Relaxed point defects in Na2Sn3O7 (Pnma)

Each is one defect in a periodic cell, named by the atoms that it adds and removes. Nearby atoms may have rearranged, and its site needn't be the most stable one. Unless it was free, the lattice is the bulk crystal's, which may come from another functional.

O in place of one Na atom (Na23O85Sn36, charge -3), loosely relaxed in r2SCAN:
144
Lattice="0 9.3697 0 0 0 11.8866 16.4666 0 0" pbc="T T T"
Na 4.868 8.548 0.547
O 15.005 0.782 0.56
Na 4.884 2.376 0.561
O 15.01 3.911 0.575
Na 5.09 5.463 0.627
O 15.009 7.023 0.575
O 7.308 0.783 0.663
O 7.387 3.962 0.715
O 7.386 6.972 0.715
O 12.428 2.364 1.181
O 12.429 5.467 1.196
O 12.427 8.571 1.182
Na 1.073 0.78 1.311
Sn 8.546 2.336 1.289
Sn 8.544 8.599 1.288
O 9.95 0.782 1.435
Na 1.089 3.899 1.361
Sn 8.636 5.467 1.356
Na 1.091 7.031 1.361
O 9.987 3.886 1.456
O 9.987 7.049 1.455
Sn 14.511 2.342 1.769
Sn 14.532 5.467 1.796
Sn 14.51 8.591 1.769
O 3.088 2.342 2.198
O 3.086 5.464 2.186
O 3.088 8.584 2.199
Sn 11.74 0.783 2.435
Sn 11.754 3.903 2.493
Sn 11.753 7.03 2.493
O 16.32 2.338 2.651
O 16.337 5.466 2.688
O 16.319 8.593 2.651
O 5.572 0.779 2.883
O 5.589 3.896 2.853
O 5.588 7.03 2.854
O 13.741 0.782 3.035
O 13.755 3.905 3.066
O 13.754 7.03 3.066
O 8.159 2.339 3.228
O 8.158 8.591 3.227
O 8.186 5.465 3.281
Sn 3.56 0.779 3.435
Sn 3.578 3.91 3.425
Sn 3.577 7.016 3.428
O 11.299 2.327 3.706
O 11.292 5.467 3.721
O 11.299 8.607 3.705
Sn 6.338 2.339 4.12
Sn 6.342 5.463 4.125
Sn 6.338 8.588 4.12
O 1.705 0.778 4.352
O 1.727 3.886 4.355
O 1.725 7.042 4.353
Na 9.332 0.78 4.579
Sn 0.357 2.345 4.556
Na 9.315 3.9 4.633
Sn 0.409 5.463 4.595
Na 9.314 7.03 4.634
Sn 0.354 8.583 4.556
O 4.242 2.349 4.68
O 4.267 5.463 4.661
O 4.241 8.578 4.68
O 15.589 0.779 5.236
Na 13.323 2.342 5.189
O 15.606 3.906 5.244
Na 13.445 5.466 5.182
O 15.605 7.02 5.244
Na 13.314 8.589 5.194
O 6.874 0.779 5.338
O 6.859 3.894 5.338
O 6.859 7.033 5.337
O 9.724 2.352 6.446
O 9.726 8.575 6.445
O 9.694 5.464 6.479
O 0.843 2.342 6.633
O 0.839 8.586 6.633
Na 3.165 2.599 6.706
O 0.839 5.464 6.657
Na 3.152 8.357 6.702
O 12.328 0.779 7.101
O 12.3 3.903 7.115
O 12.3 7.025 7.115
Na 7.222 2.284 7.231
Na 7.219 8.641 7.231
Sn 16.124 0.78 7.33
Na 7.004 5.464 7.267
Sn 16.136 3.908 7.364
Sn 16.136 7.018 7.364
O 14.747 2.347 7.451
O 14.734 5.464 7.453
O 14.748 8.581 7.453
Sn 10.264 0.779 7.629
Sn 10.162 3.902 7.699
Sn 10.163 7.026 7.699
O 4.044 0.782 7.797
O 5.119 3.894 8.136
O 5.126 7.037 8.141
Sn 12.937 5.464 8.429
Sn 12.97 2.355 8.454
Sn 12.969 8.573 8.455
O 8.337 3.891 8.561
O 8.337 7.036 8.56
O 8.608 0.779 8.652
O 6.178 0.783 8.805
O 2.542 2.438 8.995
O 10.977 2.366 8.958
O 2.554 5.464 8.968
O 10.929 5.463 8.964
O 2.542 8.494 8.996
O 10.976 8.561 8.958
O 0.067 0.781 9.249
Sn 4.663 2.247 9.223
Sn 4.663 8.686 9.221
O 0.04 3.911 9.292
Sn 4.577 5.465 9.349
O 0.04 7.022 9.292
O 13.401 0.779 9.659
O 13.383 3.921 9.685
O 13.381 7.007 9.686
Sn 1.907 0.783 10.133
Sn 1.885 3.915 10.227
Sn 1.886 7.014 10.226
O 6.466 5.466 10.282
Sn 7.554 0.784 10.354
Sn 7.807 3.918 10.478
Sn 7.805 7.015 10.477
Na 15.406 2.333 10.627
O 6.351 2.521 10.559
Na 15.347 5.469 10.615
O 6.35 8.413 10.558
Na 15.409 8.602 10.628
O 4.009 0.779 10.673
O 3.993 3.924 10.716
O 3.993 7.005 10.716
Na 10.805 0.781 10.829
O 9.003 2.326 11.117
Na 11.328 3.873 11.101
O 9.093 5.468 11.129
Na 11.321 7.053 11.096
O 8.999 8.609 11.116
O 1.339 2.317 11.416
O 1.308 5.465 11.446
O 1.341 8.614 11.413

O in place of one Na atom (Na23O85Sn36, charge -2, atomic moments summing to 0.9 μB), loosely relaxed in r2SCAN:
144
Lattice="0 9.3697 0 0 0 11.8866 16.4666 0 0" pbc="T T T"
O 15.009 0.78 0.558
Na 4.971 2.366 0.648
O 15.012 3.91 0.569
O 15.012 7.021 0.569
Na 4.962 8.56 0.642
O 7.323 0.781 0.666
O 7.385 3.947 0.692
Na 5.113 5.464 0.675
O 7.385 6.984 0.692
O 12.424 2.361 1.182
O 12.424 5.466 1.19
O 12.424 8.572 1.183
Na 1.083 0.78 1.344
Sn 8.566 2.337 1.3
Sn 8.634 5.467 1.35
Sn 8.566 8.595 1.3
O 9.957 0.781 1.442
Na 1.083 3.902 1.359
Na 1.082 7.027 1.36
O 9.983 3.888 1.458
O 9.983 7.045 1.458
Sn 14.516 2.343 1.766
Sn 14.533 5.466 1.792
Sn 14.516 8.589 1.767
O 3.086 2.34 2.198
O 3.079 5.466 2.178
O 3.086 8.591 2.198
Sn 11.746 0.782 2.447
Sn 11.756 3.904 2.497
Sn 11.756 7.027 2.497
O 16.321 2.342 2.656
O 16.338 5.465 2.689
O 16.321 8.589 2.656
O 5.577 3.898 2.836
O 5.576 7.035 2.836
O 5.559 0.781 2.869
O 13.746 0.781 3.035
O 13.757 3.905 3.061
O 13.756 7.027 3.062
O 8.152 2.342 3.229
O 8.152 8.592 3.228
O 8.168 5.467 3.266
Sn 3.549 0.78 3.446
Sn 3.566 3.914 3.417
Sn 3.565 7.018 3.418
O 11.295 2.329 3.707
O 11.288 5.466 3.722
O 11.295 8.603 3.707
Sn 6.33 2.344 4.113
Sn 6.329 5.467 4.116
Sn 6.33 8.588 4.112
O 1.7 0.779 4.354
O 1.728 3.888 4.369
O 1.728 7.042 4.368
Na 9.329 0.783 4.587
Sn 0.355 2.345 4.562
Na 9.309 3.905 4.625
Sn 0.403 5.465 4.596
Na 9.308 7.03 4.625
Sn 0.354 8.584 4.562
O 4.239 2.357 4.68
O 4.26 5.466 4.655
O 4.24 8.575 4.681
O 15.59 0.779 5.244
Na 13.332 2.34 5.178
O 15.601 3.906 5.247
Na 13.45 5.467 5.161
O 15.6 7.022 5.247
Na 13.321 8.593 5.183
O 6.848 0.781 5.329
O 6.844 3.901 5.33
O 6.844 7.032 5.331
O 9.691 2.345 6.457
O 9.672 5.464 6.475
O 9.692 8.583 6.458
O 0.846 2.346 6.643
O 0.846 8.582 6.644
Na 3.189 2.796 6.698
O 0.829 5.464 6.664
Na 3.187 8.146 6.699
O 12.302 0.779 7.104
O 12.283 3.898 7.117
O 12.283 7.03 7.117
Na 7.193 2.31 7.203
Na 7.05 5.465 7.234
Na 7.195 8.619 7.203
Sn 16.121 0.779 7.332
Sn 16.119 3.907 7.358
Sn 16.119 7.021 7.359
O 14.74 2.343 7.464
O 14.724 5.464 7.464
O 14.74 8.585 7.465
Sn 10.22 0.78 7.654
Sn 10.156 3.901 7.692
Sn 10.156 7.027 7.692
O 4.08 0.781 7.768
O 5.103 3.88 8.134
O 5.106 7.05 8.137
Sn 12.945 2.346 8.446
Sn 12.922 5.464 8.429
Sn 12.945 8.582 8.447
O 6.009 0.78 8.642
O 8.493 0.78 8.614
O 8.329 3.893 8.558
O 8.329 7.035 8.558
O 10.943 2.35 8.958
O 2.574 2.405 8.984
O 2.583 5.464 8.972
O 10.914 5.464 8.957
O 2.574 8.525 8.985
O 10.943 8.578 8.958
O 0.065 0.779 9.254
Sn 4.659 2.296 9.31
O 0.053 3.905 9.284
Sn 4.603 5.464 9.344
O 0.053 7.023 9.285
Sn 4.659 8.634 9.311
O 13.375 0.779 9.667
O 13.363 3.913 9.68
O 13.363 7.014 9.68
Sn 1.881 0.781 10.158
Sn 1.88 3.91 10.213
Sn 1.881 7.018 10.212
O 6.475 5.465 10.284
Sn 7.625 0.781 10.384
O 6.403 2.46 10.505
Sn 7.834 3.916 10.474
Sn 7.833 7.015 10.474
O 6.403 8.471 10.505
Na 15.37 2.335 10.61
Na 15.34 5.465 10.606
Na 15.369 8.594 10.611
O 4.019 0.78 10.67
O 4.017 3.907 10.711
O 4.018 7.022 10.711
Na 10.927 0.781 10.91
O 9.023 2.315 11.118
Na 11.389 3.88 11.138
O 9.099 5.466 11.132
Na 11.384 7.049 11.136
O 9.021 8.618 11.118
O 1.355 2.325 11.414
O 1.336 5.464 11.432
O 1.356 8.604 11.413

O in place of one Sn atom (Na24O85Sn35, charge -2), loosely relaxed in r2SCAN:
144
Lattice="0 9.3697 0 0 0 11.8866 16.4666 0 0" pbc="T T T"
O 14.929 0.783 0.5
O 15.006 3.918 0.525
O 15 7.021 0.525
O 7.354 0.803 0.708
O 7.394 3.906 0.703
O 7.377 7.033 0.689
Na 5.256 2.994 0.782
Na 4.405 6.139 0.763
Na 4.747 9.152 0.848
O 12.394 2.35 1.187
O 12.396 5.473 1.184
O 12.393 8.593 1.189
Na 1.11 3.934 1.345
Na 1.068 7.01 1.29
Sn 8.589 2.344 1.42
Sn 8.575 5.482 1.397
Sn 8.546 8.598 1.401
O 9.952 3.909 1.549
O 9.941 0.777 1.562
O 9.941 7.052 1.558
Sn 14.545 2.343 1.738
Sn 14.526 8.595 1.736
Na 1.604 0.54 1.755
Sn 14.522 5.471 1.755
O 3.078 7.97 1.781
O 3.525 2.233 2.203
O 3.049 5.208 2.332
Sn 11.765 0.788 2.516
Sn 11.766 3.911 2.514
Sn 11.756 7.037 2.517
O 16.35 2.346 2.615
O 16.329 5.444 2.646
O 16.311 8.54 2.636
O 5.482 0.957 2.829
O 3.975 1.02 2.858
O 5.611 6.969 2.918
O 13.774 0.79 3.026
O 5.633 3.913 3
O 13.774 3.906 3.021
O 13.763 7.035 3.025
O 8.089 2.312 3.325
O 8.172 5.473 3.312
O 8.016 8.644 3.294
Sn 3.537 7.015 3.414
O 11.327 2.35 3.749
Sn 3.63 3.841 3.653
O 11.342 5.471 3.752
O 11.318 8.599 3.753
Sn 6.344 5.478 4.215
Sn 6.207 8.533 4.23
O 1.635 0.729 4.281
Sn 6.293 2.399 4.313
O 1.714 3.814 4.431
O 1.713 6.972 4.42
Sn 0.358 2.254 4.54
Sn 0.387 5.406 4.548
Sn 0.378 8.555 4.545
Na 9.264 0.762 4.654
Na 9.304 3.894 4.653
Na 9.269 7.046 4.657
O 4.235 5.499 4.815
O 4.27 8.36 4.811
O 4.362 2.604 5.061
Na 13.413 2.328 5.178
O 15.585 3.85 5.231
Na 13.405 5.469 5.166
O 15.587 6.973 5.235
Na 13.437 8.601 5.164
O 15.52 0.729 5.269
O 6.755 0.748 5.398
O 6.908 7.022 5.428
O 6.965 3.953 5.452
Na 3.384 0.754 5.78
O 9.671 2.309 6.495
O 9.683 5.444 6.497
Na 3.392 6.99 6.544
O 9.665 8.568 6.504
O 0.853 5.407 6.643
O 0.839 8.545 6.644
O 0.845 2.3 6.651
Na 3.131 3.732 6.798
O 12.275 0.746 7.14
O 12.278 3.868 7.133
O 12.277 6.996 7.135
Sn 16.114 0.737 7.324
Na 7.096 2.343 7.307
Sn 16.101 3.858 7.321
Na 7.169 5.456 7.259
Sn 16.112 6.982 7.307
Na 7.15 8.567 7.263
O 14.729 2.308 7.49
O 14.728 5.426 7.469
O 14.734 8.544 7.497
Sn 10.166 0.755 7.716
Sn 10.17 3.873 7.699
Sn 10.171 7.001 7.709
O 5.172 7.048 8.144
O 5.21 0.822 8.18
O 5.162 3.913 8.175
Sn 12.925 5.429 8.446
Sn 12.927 2.306 8.455
Sn 12.929 8.55 8.455
O 8.353 0.778 8.606
O 8.365 3.882 8.598
O 8.365 7.016 8.606
O 2.674 2.393 8.892
O 2.683 5.475 8.858
O 2.665 8.621 8.872
O 10.92 2.314 8.987
O 10.92 5.429 8.984
O 10.919 8.555 8.989
O 0.089 0.807 9.243
O 0.102 3.918 9.241
O 0.092 7.015 9.228
Sn 4.677 8.623 9.349
Sn 4.681 2.358 9.405
Sn 4.7 5.485 9.377
O 13.353 0.743 9.69
O 13.365 3.87 9.686
O 13.357 6.983 9.69
Sn 1.903 0.814 10.142
Sn 1.923 3.936 10.138
Sn 1.916 7.066 10.102
O 6.536 5.474 10.311
O 6.507 8.606 10.324
O 6.51 2.376 10.373
Sn 7.853 0.798 10.515
Sn 7.894 3.92 10.508
Sn 7.859 7.046 10.512
Na 15.401 2.359 10.597
Na 15.368 5.481 10.58
O 4.034 7.056 10.636
Na 15.409 8.615 10.594
O 4.024 0.798 10.694
O 4.054 3.947 10.716
Na 11.344 6.977 11.147
Na 11.361 0.73 11.161
O 9.111 2.346 11.201
Na 11.371 3.855 11.158
O 9.117 5.481 11.197
O 9.094 8.612 11.198
O 1.452 5.505 11.347
O 1.372 8.613 11.312
O 1.446 2.386 11.368

O in place of one Sn atom (Na24O85Sn35, charge -4), loosely relaxed in r2SCAN:
144
Lattice="0 9.3697 0 0 0 11.8866 16.4666 0 0" pbc="T T T"
O 15.113 0.776 0.553
O 15.104 3.908 0.559
O 15.104 7.013 0.557
Na 5.315 5.478 0.707
Na 5.451 2.267 0.799
O 7.348 3.937 0.811
O 7.348 6.996 0.815
Na 5.443 8.679 0.811
O 7.378 0.782 0.93
O 12.521 2.392 1.194
O 12.489 5.462 1.228
O 12.522 8.53 1.196
Na 1.157 0.775 1.324
Sn 8.604 2.33 1.334
Na 1.145 3.899 1.301
Na 1.146 7.022 1.301
Sn 8.602 8.601 1.338
Sn 8.607 5.467 1.383
O 9.988 0.781 1.647
O 9.978 3.939 1.736
O 9.979 6.992 1.743
Sn 14.589 2.344 1.76
Sn 14.578 5.462 1.779
Sn 14.589 8.577 1.76
O 3.034 2.34 2.272
O 3.048 5.467 2.259
O 3.033 8.595 2.276
Sn 11.843 0.776 2.401
Sn 11.828 3.907 2.547
Sn 11.83 7.018 2.551
O 16.401 2.341 2.67
O 16.404 5.462 2.665
O 16.402 8.581 2.671
O 5.513 0.783 2.934
O 5.531 3.907 2.947
O 13.858 0.776 2.999
O 5.53 7.03 2.951
O 13.865 3.902 3.052
O 13.866 7.02 3.054
O 8.137 2.378 3.304
O 8.103 5.465 3.329
O 8.134 8.555 3.308
Sn 3.543 0.785 3.493
Sn 3.546 3.903 3.471
Sn 3.544 7.03 3.472
O 11.463 2.298 3.72
O 11.465 8.627 3.726
O 11.471 5.461 3.825
Sn 6.341 2.348 4.183
Sn 6.317 5.468 4.218
Sn 6.341 8.59 4.191
Na 9.405 0.78 4.393
O 1.725 0.781 4.475
O 1.732 3.904 4.468
Na 9.351 3.93 4.54
O 1.731 7.026 4.47
Na 9.348 7 4.542
Sn 0.37 2.343 4.588
Sn 0.376 5.464 4.581
Sn 0.371 8.587 4.588
O 4.177 2.353 4.796
O 4.175 5.467 4.794
O 4.175 8.583 4.795
Na 13.286 2.335 5.214
Na 13.305 8.613 5.207
O 15.594 0.779 5.26
O 15.602 3.907 5.263
Na 13.327 5.469 5.285
O 15.603 7.021 5.263
O 6.74 0.787 5.4
O 6.763 3.902 5.441
O 6.765 7.033 5.443
O 9.946 2.447 6.202
O 9.922 8.477 6.215
O 9.649 5.46 6.428
O 0.865 2.337 6.669
Na 3.19 3.885 6.748
O 0.862 5.465 6.663
O 0.866 8.592 6.67
Na 3.116 0.78 6.824
Na 3.195 7.042 6.751
O 12.409 0.779 7.002
O 12.346 3.92 7.12
O 12.343 7.009 7.12
Sn 10.303 0.778 7.308
Na 6.903 2.398 7.341
Sn 16.103 3.906 7.348
Na 7.118 5.485 7.329
Sn 16.104 7.023 7.349
Sn 16.086 0.78 7.355
Na 6.955 8.611 7.357
O 14.748 2.356 7.473
O 14.746 5.464 7.514
O 14.748 8.572 7.474
Sn 10.126 3.886 7.63
Sn 10.132 7.03 7.631
O 8.389 0.86 7.778
O 5.005 0.775 8.197
O 5.069 3.888 8.169
O 5.074 7.026 8.171
Sn 12.916 2.346 8.439
Sn 12.914 8.587 8.437
Sn 12.896 5.463 8.468
O 8.349 7.061 8.546
O 8.343 3.869 8.551
O 10.901 2.284 8.805
O 2.64 5.455 8.837
O 10.895 8.646 8.802
O 2.673 2.332 8.903
O 10.889 5.461 8.895
O 2.675 8.58 8.902
O 7.833 0.682 9.12
O 0.115 0.771 9.251
O 0.088 3.885 9.256
O 0.086 7.026 9.257
Sn 4.689 5.457 9.43
Sn 4.723 2.335 9.498
Sn 4.726 8.581 9.495
O 13.483 0.78 9.584
O 13.347 3.894 9.698
O 13.342 7.037 9.694
Sn 1.921 3.9 10.14
Sn 1.919 7.012 10.14
Sn 1.939 0.772 10.163
Na 9.693 0.781 10.277
O 6.535 5.469 10.298
Sn 7.869 3.805 10.508
Sn 7.872 7.143 10.503
Na 15.392 2.312 10.594
O 6.319 2.563 10.601
Na 15.399 5.449 10.604
O 6.303 8.358 10.625
Na 15.387 8.6 10.593
O 3.928 3.955 10.737
O 3.925 6.957 10.734
O 3.975 0.773 10.779
Na 11.328 3.706 11.227
O 9.041 5.47 11.188
Na 11.327 7.223 11.231
O 9.3 2.636 11.332
O 1.339 5.456 11.339
O 9.304 8.299 11.34
O 1.372 2.337 11.356
O 1.372 8.576 11.355

O in place of one Sn atom (Na24O85Sn35, charge -1, atomic moments summing to 0.9 μB), loosely relaxed in r2SCAN:
144
Lattice="0 9.3697 0 0 0 11.8866 16.4666 0 0" pbc="T T T"
O 14.941 0.784 0.503
O 14.999 3.919 0.523
O 14.983 7.026 0.518
O 7.333 0.79 0.721
Na 5.264 2.81 0.731
O 7.373 3.902 0.713
O 7.352 7.017 0.706
Na 4.966 9.008 0.709
Na 4.978 5.935 0.795
O 12.385 2.353 1.185
O 12.379 5.473 1.184
O 12.38 8.598 1.189
Na 1.002 3.958 1.294
Na 1.051 7.033 1.297
Sn 8.576 2.338 1.424
Sn 8.585 5.468 1.402
Sn 8.543 8.59 1.411
Na 1.398 0.687 1.614
O 9.921 0.774 1.582
O 9.938 3.898 1.568
O 9.924 7.048 1.574
Sn 14.525 2.344 1.732
Sn 14.504 5.475 1.745
Sn 14.513 8.597 1.732
O 3.115 8.257 1.901
O 3.466 2.17 2.187
O 3.128 5.357 2.275
Sn 11.755 0.794 2.517
Sn 11.757 3.91 2.52
Sn 11.748 7.041 2.519
O 16.335 2.36 2.604
O 16.318 5.471 2.629
O 16.309 8.558 2.622
O 5.388 0.928 2.777
O 3.91 1.012 2.894
O 5.59 7 2.915
O 13.765 0.792 3.023
O 5.602 3.936 2.959
O 13.767 3.91 3.019
O 13.755 7.036 3.022
O 8.045 2.312 3.322
O 8.152 5.48 3.315
O 7.999 8.651 3.303
Sn 3.561 7.033 3.466
Sn 3.613 3.893 3.602
O 11.311 2.352 3.753
O 11.327 5.474 3.751
O 11.306 8.603 3.752
Sn 6.341 5.486 4.223
O 1.641 0.75 4.269
Sn 6.257 2.414 4.293
O 1.71 3.858 4.34
Sn 6.211 8.549 4.253
O 1.711 6.997 4.361
Sn 0.366 2.277 4.524
Sn 0.363 5.431 4.534
Sn 0.375 8.586 4.532
Na 9.28 0.771 4.652
Na 9.301 3.895 4.663
Na 9.287 7.047 4.667
O 4.228 5.501 4.817
O 4.261 8.391 4.82
O 4.318 2.61 4.987
Na 13.422 2.368 5.169
O 15.601 3.864 5.222
Na 13.363 5.516 5.181
O 15.6 6.999 5.227
Na 13.43 8.648 5.168
O 15.533 0.752 5.263
O 6.711 0.778 5.39
O 6.925 3.955 5.445
O 6.889 7.029 5.435
Na 3.355 0.78 5.83
O 9.653 2.316 6.508
O 9.674 5.448 6.506
O 9.652 8.573 6.513
O 0.868 2.323 6.631
O 0.872 5.427 6.621
Na 3.302 7.033 6.612
O 0.864 8.557 6.631
Na 3.146 3.769 6.798
O 12.276 0.751 7.134
O 12.28 3.875 7.128
O 12.28 7 7.13
Sn 16.133 0.753 7.317
Na 7.123 2.345 7.309
Sn 16.116 3.872 7.317
Na 7.153 5.459 7.282
Sn 16.123 6.999 7.307
Na 7.15 8.573 7.287
O 14.748 2.317 7.484
O 14.745 5.437 7.462
O 14.752 8.559 7.489
Sn 10.168 0.76 7.721
Sn 10.171 3.88 7.71
Sn 10.172 7.005 7.716
O 5.208 0.78 8.184
O 5.165 3.895 8.187
O 5.167 7.01 8.175
Sn 12.935 2.31 8.441
Sn 12.936 5.434 8.44
Sn 12.939 8.556 8.445
O 8.353 0.771 8.615
O 8.361 3.89 8.612
O 8.359 7.016 8.615
O 2.676 2.358 8.899
O 2.689 5.448 8.887
O 2.673 8.57 8.896
O 10.926 2.32 8.986
O 10.929 5.438 8.986
O 10.927 8.561 8.989
O 0.109 0.783 9.24
O 0.116 3.895 9.238
O 0.111 7.004 9.227
Sn 4.683 2.327 9.397
Sn 4.697 5.452 9.413
Sn 4.682 8.586 9.37
O 13.37 0.75 9.678
O 13.379 3.873 9.675
O 13.376 6.991 9.677
Sn 1.914 0.781 10.146
Sn 1.921 7.023 10.13
Sn 1.927 3.898 10.154
O 6.507 2.355 10.381
O 6.523 5.463 10.365
O 6.498 8.589 10.366
Sn 7.856 0.785 10.52
Sn 7.89 3.907 10.519
Sn 7.866 7.033 10.52
Na 15.377 2.335 10.579
Na 15.37 5.468 10.566
Na 15.403 8.594 10.583
O 4.034 0.769 10.702
O 4.055 3.898 10.729
O 4.049 7.021 10.711
Na 11.387 0.693 11.15
Na 11.385 6.935 11.141
O 9.1 2.333 11.218
Na 11.415 3.811 11.158
O 9.113 5.473 11.21
O 9.085 8.6 11.217
O 1.4 8.581 11.346
O 1.449 2.344 11.389
O 1.419 5.468 11.358

O in place of one Sn atom (Na24O85Sn35, charge -3, atomic moments summing to 0.9 μB), loosely relaxed in r2SCAN:
144
Lattice="0 9.3697 0 0 0 11.8866 16.4666 0 0" pbc="T T T"
O 15.095 0.774 0.565
O 15.085 3.905 0.571
O 15.085 7.011 0.569
Na 5.46 2.257 0.735
Na 5.271 5.47 0.734
O 7.343 3.927 0.785
O 7.346 6.991 0.79
Na 5.464 8.672 0.75
O 7.384 0.775 0.894
O 12.505 2.385 1.217
O 12.472 5.459 1.243
O 12.504 8.531 1.218
Na 1.143 0.772 1.329
Sn 8.609 2.32 1.316
Na 1.128 3.891 1.306
Na 1.129 7.018 1.306
Sn 8.61 8.6 1.321
Sn 8.601 5.459 1.394
O 10 0.777 1.612
O 9.973 3.932 1.726
O 9.972 6.988 1.732
Sn 14.574 2.34 1.774
Sn 14.564 5.457 1.792
Sn 14.575 8.576 1.772
O 3.021 2.341 2.268
O 3.045 5.47 2.25
O 3.023 8.598 2.267
Sn 11.831 0.774 2.434
Sn 11.816 3.898 2.567
Sn 11.816 7.017 2.569
O 16.387 2.339 2.68
O 16.391 5.459 2.671
O 16.388 8.58 2.678
O 5.516 0.785 2.92
O 5.527 3.912 2.93
O 5.526 7.03 2.93
O 13.843 0.772 3.026
O 13.849 3.899 3.07
O 13.85 7.016 3.071
O 8.134 2.378 3.28
O 8.095 5.465 3.328
O 8.134 8.558 3.284
Sn 3.539 0.785 3.479
Sn 3.538 3.904 3.46
Sn 3.538 7.036 3.46
O 11.439 2.296 3.754
O 11.448 5.457 3.836
O 11.437 8.62 3.755
Sn 6.336 2.349 4.157
Sn 6.301 5.472 4.207
Sn 6.336 8.592 4.16
Na 9.358 0.786 4.403
O 1.731 0.783 4.482
O 1.734 3.909 4.473
Na 9.328 3.924 4.541
O 1.732 7.026 4.471
Na 9.326 7.014 4.543
Sn 0.377 2.345 4.592
Sn 0.372 5.467 4.584
Sn 0.376 8.59 4.591
O 4.188 2.352 4.782
O 4.175 5.471 4.783
O 4.188 8.588 4.784
Na 13.369 2.321 5.178
Na 13.368 8.617 5.173
O 15.597 0.782 5.269
O 15.603 3.908 5.271
Na 13.35 5.472 5.257
O 15.602 7.027 5.27
O 6.773 0.787 5.385
O 6.766 3.902 5.419
O 6.766 7.041 5.421
O 9.781 2.411 6.273
O 9.768 8.538 6.28
O 9.626 5.473 6.437
O 0.869 2.345 6.675
Na 3.177 3.898 6.728
O 0.858 5.468 6.668
Na 3.181 7.025 6.724
O 0.869 8.592 6.675
Na 3.145 0.77 6.808
O 12.406 0.787 6.987
O 12.305 3.918 7.115
O 12.302 7.025 7.117
Sn 10.334 0.789 7.326
Na 6.882 2.423 7.255
Na 7.12 5.482 7.315
Na 6.892 8.551 7.255
Sn 16.098 0.784 7.357
Sn 16.105 3.912 7.353
Sn 16.105 7.024 7.353
O 14.747 2.359 7.479
O 14.732 5.468 7.514
O 14.747 8.578 7.48
Sn 10.122 3.903 7.637
Sn 10.12 7.042 7.639
O 8.34 0.82 7.996
O 5.069 3.892 8.149
O 5.071 7.023 8.15
O 5.091 0.77 8.193
Sn 12.922 2.36 8.434
Sn 12.921 8.586 8.433
O 8.336 3.84 8.549
Sn 12.886 5.471 8.462
O 8.334 7.113 8.551
O 10.889 2.266 8.788
O 2.648 5.454 8.844
O 10.886 8.681 8.786
O 2.685 2.325 8.894
O 10.872 5.473 8.897
O 2.685 8.585 8.895
O 8.023 0.728 9.311
O 0.111 0.775 9.259
O 0.092 3.889 9.262
O 0.09 7.025 9.262
Sn 4.693 5.457 9.413
Sn 4.724 2.338 9.475
Sn 4.723 8.573 9.479
O 13.441 0.788 9.591
O 13.32 3.905 9.694
O 13.317 7.039 9.693
Sn 1.927 3.9 10.142
Sn 1.925 7.01 10.142
Sn 1.94 0.771 10.163
O 6.541 5.459 10.288
Na 10.047 0.777 10.455
O 6.388 2.5 10.499
Sn 7.879 3.817 10.515
Sn 7.879 7.106 10.519
O 6.372 8.404 10.524
Na 15.392 2.318 10.607
Na 15.409 5.451 10.625
Na 15.388 8.599 10.6
O 3.958 3.943 10.726
O 3.952 6.964 10.726
O 3.995 0.772 10.759
O 9.058 5.461 11.191
O 9.312 2.628 11.309
Na 11.335 3.763 11.273
O 1.357 5.454 11.341
Na 11.335 7.16 11.275
O 9.314 8.292 11.315
O 1.385 2.337 11.353
O 1.384 8.574 11.353
